Relaxed surfaces of BSi11Nb12 (Amm2)

Miller indices refer to the conventional cell with roughly a = 7.3 Å, b = 10.5 Å, c = 9.3 Å. A slab's termination, or an adsorbate's site, needn't be the most stable one. Unless it was free, the lattice is the bulk crystal's, which may come from another functional.

A (231) slab (5 B, 60 Nb and 55 Si atoms), relaxed in r2SCAN with the first 36 atoms held:
120
Lattice="10.1794 0 0 3.7457 14.4824 0 0 0 25.508" pbc="T T F"
Si 4.801 0.051 10.707
Nb 2.929 1.802 10.727
Si 10.526 2.554 10.721
Si 6 4.926 10.775
Si 11.733 7.438 10.781
B 7.237 9.663 10.761
Si 2.219 5.747 12.331
Si 7.931 8.226 12.281
Si 3.47 10.572 12.329
Si 1.063 0.961 12.367
Si 6.712 3.325 12.353
Si 9.208 12.981 12.355
Nb 8.685 1.634 12.474
Nb 4.144 3.941 12.525
Nb 9.911 6.483 12.505
Nb 5.43 8.855 12.509
Nb 11.167 11.294 12.491
Nb 6.691 13.67 12.492
Nb 5.353 1.175 12.944
Nb 7.901 10.781 12.875
Nb 6.759 5.964 13.016
Nb 3.547 13.204 13.02
Nb 1.189 3.475 13.103
Si 8.788 4.242 13.098
B 2.949 1.73 13.207
Si 4.259 6.6 13.152
Nb 2.386 8.352 13.172
Si 9.983 9.103 13.166
Si 5.457 11.476 13.22
Si 11.191 13.987 13.227
Si 3.643 0.293 14.727
Si 9.361 2.64 14.775
Si 4.92 5.048 14.801
Si 10.7 7.51 14.813
Si 6.17 9.874 14.798
Si 11.856 12.296 14.777
Si 1.327 4.6 7.306
Si 7.029 6.998 7.305
Si 2.603 9.452 7.314
Si 8.292 11.873 7.314
Si 3.839 14.283 7.27
Si 5.967 2.276 7.361
Nb 7.851 0.529 7.833
Nb 3.436 2.885 7.831
Nb 10.296 10.117 7.84
Nb 5.861 12.562 7.85
Nb 8.985 5.167 7.859
Si 3.429 5.481 7.934
Nb 4.608 7.722 7.887
Si 9.129 7.851 7.912
Si 10.398 12.757 7.93
Si 2.155 0.714 7.978
Si 4.698 10.324 8.004
Nb 4.718 0.055 8.207
Nb 10.299 2.44 8.204
B 7.82 3.028 8.227
Nb 11.675 7.244 8.224
Nb 12.927 12.095 8.224
Nb 6.006 4.775 8.252
Nb 7.257 9.675 8.336
Si 8.469 1.7 9.894
Si 3.991 4.064 9.919
Si 9.739 6.482 9.886
Si 10.984 11.317 9.905
Si 6.511 13.744 9.907
Nb 1.515 4.74 10.042
Si 5.352 8.922 9.959
Nb 5.969 2.307 10.071
Nb 7.242 7.129 10.051
Nb 2.789 9.567 10.053
Nb 8.428 11.869 10.093
Nb 4.023 14.417 10.056
Nb 8.491 4.252 10.436
Nb 9.66 9.099 10.427
Nb 4.083 6.663 10.5
Nb 11.054 13.907 10.509
Nb 5.423 11.452 10.569
Si 13.042 12.204 10.738
Nb 1.136 0.919 15.021
Nb 6.887 3.355 15.007
Nb 2.404 5.752 15.023
Nb 8.151 8.173 14.995
Nb 3.594 10.493 15.012
Nb 9.365 13.022 15.015
Nb 3.663 2.843 15.368
Nb 4.84 7.714 15.433
Nb 8.227 0.436 15.486
Nb 9.443 5.28 15.454
Nb 10.807 10.034 15.528
Si 8.243 10.747 15.545
Nb 6.224 12.527 15.464
Si 5.688 1.104 15.558
Si 6.928 5.953 15.608
B 2.439 8.28 15.645
Si 3.73 13.117 15.596
Si 1.191 3.491 15.663
Nb 3.791 0.323 17.275
Nb 9.411 2.645 17.324
Nb 5.004 5.162 17.304
Nb 10.724 7.608 17.309
Nb 6.271 10.004 17.296
Nb 11.979 12.437 17.305
Si 3.049 6.933 17.426
Si 1.798 2.052 17.607
Nb 6.391 2.261 17.639
Si 7.545 4.505 17.583
Si 8.797 9.355 17.567
Nb 3.08 9.481 17.576
Si 4.309 11.727 17.594
Si 10.132 14.199 17.618
Nb 1.898 4.69 17.687
Nb 7.598 7.123 17.673
Nb 8.842 11.973 17.655
Nb 4.191 14.367 17.681
B 8.3 0.553 17.834
Si 3.914 2.943 18.166
Si 9.632 5.384 18.216
Si 5.126 7.8 18.176
Si 6.388 12.642 18.213
Si 10.875 10.237 18.256

A (110) slab (4 B, 48 Nb and 44 Si atoms), relaxed in r2SCAN with the first 36 atoms held:
96
Lattice="9.3434 0 0 0 12.7997 0 0 0 26.8679" pbc="T T F"
Si 0.675 1.007 11.372
Nb 3.325 1.043 11.422
Nb 7.997 7.446 11.428
Si 5.346 7.482 11.478
Nb 1.304 3.514 11.94
Si 3.878 3.607 11.875
Nb 6.02 9.942 11.92
Si 8.64 9.892 11.956
Nb 8.018 12.361 12.261
Si 0.743 6.008 12.416
Si 5.414 12.429 12.446
Nb 3.346 6.16 12.542
Nb 5.983 2.108 12.932
Si 8.563 2.108 12.932
Nb 1.443 8.508 12.932
B 4.047 8.508 12.932
Nb 3.346 10.856 13.323
Si 5.414 4.587 13.419
Si 0.743 11.007 13.449
Nb 8.018 4.655 13.604
Nb 1.304 0.702 13.925
Nb 6.02 7.073 13.944
Si 8.64 7.123 13.909
Si 3.878 0.609 13.99
Nb 3.325 3.173 14.442
Si 5.346 9.534 14.387
Nb 7.997 9.569 14.437
Si 0.675 3.209 14.493
Nb 1.348 5.669 14.935
Si 8.549 12.134 14.889
Si 3.968 5.62 14.97
Nb 5.976 12.041 14.955
Nb 3.346 8.088 15.275
Si 5.414 1.736 15.431
Si 0.743 8.156 15.46
Nb 8.018 1.887 15.557
Si 5.38 0.273 7.402
Si 8.661 2.982 7.684
Nb 7.908 0.573 7.816
Si 3.967 9.129 7.906
Nb 6.114 2.897 8.138
Si 5.369 5.413 8.249
Nb 1.451 9.521 8.171
Si 0.612 11.885 8.258
Si 3.839 1.583 8.612
Nb 7.921 5.406 8.642
Nb 3.259 11.791 8.572
Si 8.704 7.906 8.654
Nb 1.244 1.491 9.003
Nb 6.07 7.905 9.094
Si 5.495 10.453 9.108
Si 0.797 4.044 9.156
Nb 3.363 4.001 9.493
Nb 8.08 10.434 9.539
Si 3.883 6.54 9.698
Nb 6.164 0.038 9.976
B 8.7 0.005 9.975
Nb 1.309 6.401 10.034
Nb 7.985 2.401 10.339
Si 0.733 8.852 10.435
Si 5.355 2.466 10.451
Nb 3.32 8.941 10.561
Nb 6.02 5 10.91
Nb 1.367 11.393 10.908
Si 4.029 11.38 10.885
Si 8.601 4.866 11.002
Si 3.94 10.646 15.872
Nb 6.129 4.186 15.964
B 8.744 4.226 15.96
Nb 1.342 10.619 15.956
Si 0.654 0.32 16.419
Nb 3.286 0.289 16.447
Nb 8.009 6.557 16.367
Si 5.409 6.736 16.434
Nb 5.98 9.212 16.818
Nb 1.374 2.717 16.907
Si 3.965 2.831 16.941
Si 8.541 9.017 17.218
Nb 8.013 11.574 17.311
Nb 3.39 5.281 17.387
Si 0.752 5.136 17.563
Nb 1.407 7.675 17.81
Si 5.419 11.568 17.79
Nb 5.921 1.272 17.851
Nb 7.974 3.768 18.173
Si 4.056 7.723 18.225
Nb 3.243 10.216 18.216
Si 8.54 1.176 18.272
Si 0.695 10.176 18.623
Nb 6.163 6.059 18.691
B 3.903 12.61 18.73
Nb 1.524 12.652 18.706
Si 5.339 3.689 18.796
Si 8.691 6.372 18.988
Nb 3.291 1.969 19.17
Si 0.752 2.46 19.489

A (120) slab (3 B, 36 Nb and 33 Si atoms), relaxed in r2SCAN with the first 24 atoms held:
72
Lattice="9.3434 0 0 -4.6717 9.044 0 0 0 27.2331" pbc="T T F"
Si 5.414 6.489 11.657
Nb -1.326 6.673 11.725
Si -0.794 4.044 11.946
Nb 5.976 3.978 12.039
Si 5.346 1.425 12.339
Nb 7.997 1.476 12.375
Nb 1.348 8.002 12.742
Si 3.968 8.037 12.692
Si 0.743 5.483 13.076
Nb 3.346 5.608 13.228
Nb 1.312 2.983 13.443
Si 3.891 2.983 13.443
Nb 3.346 0.358 13.659
Si 0.743 0.484 13.81
Nb -3.323 7.009 14.144
Si -0.703 6.973 14.194
Nb -1.346 4.491 14.512
Si 5.346 4.541 14.547
Nb 5.976 1.988 14.847
Si -0.794 1.923 14.94
Nb 3.346 8.337 15.162
Si 0.743 8.522 15.23
Nb 1.443 5.994 15.577
B 4.047 5.994 15.577
Si 5.311 0.416 7.306
Nb 7.857 0.408 7.594
Si 3.99 6.972 7.591
Si 0.672 4.515 7.934
Nb 1.434 7.137 8.008
Si 3.88 2.077 8.133
Nb 3.228 4.615 8.309
Si -3.864 8.563 8.503
Nb 1.335 2.085 8.625
Si -0.813 6.071 8.946
Nb -1.304 8.653 9.024
Si 5.44 3.523 9.28
Nb 5.944 6.081 9.275
Nb -1.316 3.554 9.578
Nb 6.031 1.022 9.876
Si 8.65 0.981 9.888
Nb 3.3 7.514 10.23
Si 0.655 7.564 10.348
Nb 1.345 5.03 10.585
Si 3.92 4.916 10.719
Nb 3.348 2.319 10.843
Si 0.753 2.505 11.008
Nb -3.243 9.009 11.273
B -0.643 9.035 11.309
Si 0.751 3.467 15.911
Nb 3.359 3.653 16.025
Si 3.862 1.024 16.144
Nb 1.287 0.98 16.381
Si 5.341 7.444 16.561
Nb -1.387 7.513 16.651
Si -0.671 5.061 16.917
Nb 6.027 4.936 17.003
Si 5.345 2.437 17.396
Nb 7.965 2.487 17.387
Nb 1.26 8.933 17.613
Nb 3.397 6.344 17.862
Si 3.863 8.94 17.908
Nb 1.273 3.879 18.342
Si 0.853 6.463 18.394
Nb 3.234 1.362 18.572
Si 3.916 3.905 18.768
Nb -3.265 7.92 18.929
Si 0.626 1.455 19.121
Nb -1.358 5.268 19.282
Si -0.713 8.014 19.282
B -0.618 3.12 19.526
Nb 6.376 3.062 19.623
Si 5.397 5.518 19.629

A (001) slab (3 B, 36 Nb and 33 Si atoms), relaxed in r2SCAN with the first 24 atoms held:
72
Lattice="7.3789 0 0 0 10.4586 0 0 0 27.4962" pbc="T T F"
Si 1.863 1.745 12.13
Si 5.516 1.745 12.13
Si 1.78 5.229 12.062
Si 5.599 5.229 12.062
Si 1.863 8.714 12.13
Si 5.516 8.714 12.13
Nb 3.689 0 12.699
Nb 0 3.474 12.735
Nb 3.689 3.508 12.692
Nb 0 6.985 12.735
Nb 3.689 6.95 12.692
Nb 0 0 12.83
Nb 1.672 1.694 14.733
Nb 5.706 1.694 14.733
Nb 1.841 5.229 14.712
Nb 5.538 5.229 14.712
Nb 1.672 8.765 14.733
Nb 5.706 8.765 14.733
Si 3.689 0 15.278
Si 3.689 3.395 15.265
Si 3.689 7.064 15.265
B 0 0 15.434
Si 0 3.535 15.356
Si 0 6.924 15.356
Si 1.841 0 7.414
Si 5.538 0 7.414
Si 1.839 3.503 7.429
Si 5.54 3.503 7.429
Si 1.839 6.955 7.429
Si 5.54 6.955 7.429
Nb 3.689 1.75 8.039
Nb 3.689 8.709 8.039
Nb 0 1.755 8.074
Nb 3.689 5.229 8.064
Nb 0 8.704 8.074
Nb 0 5.229 8.232
Nb 1.844 0 10.043
Nb 5.535 0 10.043
Nb 1.669 3.547 10.055
Nb 5.71 3.547 10.055
Nb 1.669 6.911 10.055
Nb 5.71 6.911 10.055
Si 3.689 1.838 10.576
Si 3.689 5.229 10.599
Si 3.689 8.621 10.576
Si 0 1.693 10.674
Si 0 8.765 10.674
B 0 5.229 10.773
Si 1.772 0 16.749
Si 5.607 0 16.749
Si 1.863 3.476 16.812
Si 5.516 3.476 16.812
Si 1.863 6.983 16.812
Si 5.516 6.983 16.812
Nb 3.689 1.705 17.372
Nb 0 1.759 17.423
Nb 0 5.229 17.386
Nb 3.689 5.229 17.405
Nb 0 8.7 17.423
Nb 3.689 8.754 17.372
Nb 1.873 0 19.376
Nb 5.506 0 19.376
Nb 1.737 3.57 19.407
Nb 5.642 3.57 19.407
Nb 1.737 6.888 19.407
Nb 5.642 6.888 19.407
B 0 5.229 19.636
Si 3.689 1.798 19.962
Si 3.689 8.66 19.962
Si 0 1.767 20.069
Si 3.689 5.229 20.069
Si 0 8.692 20.069
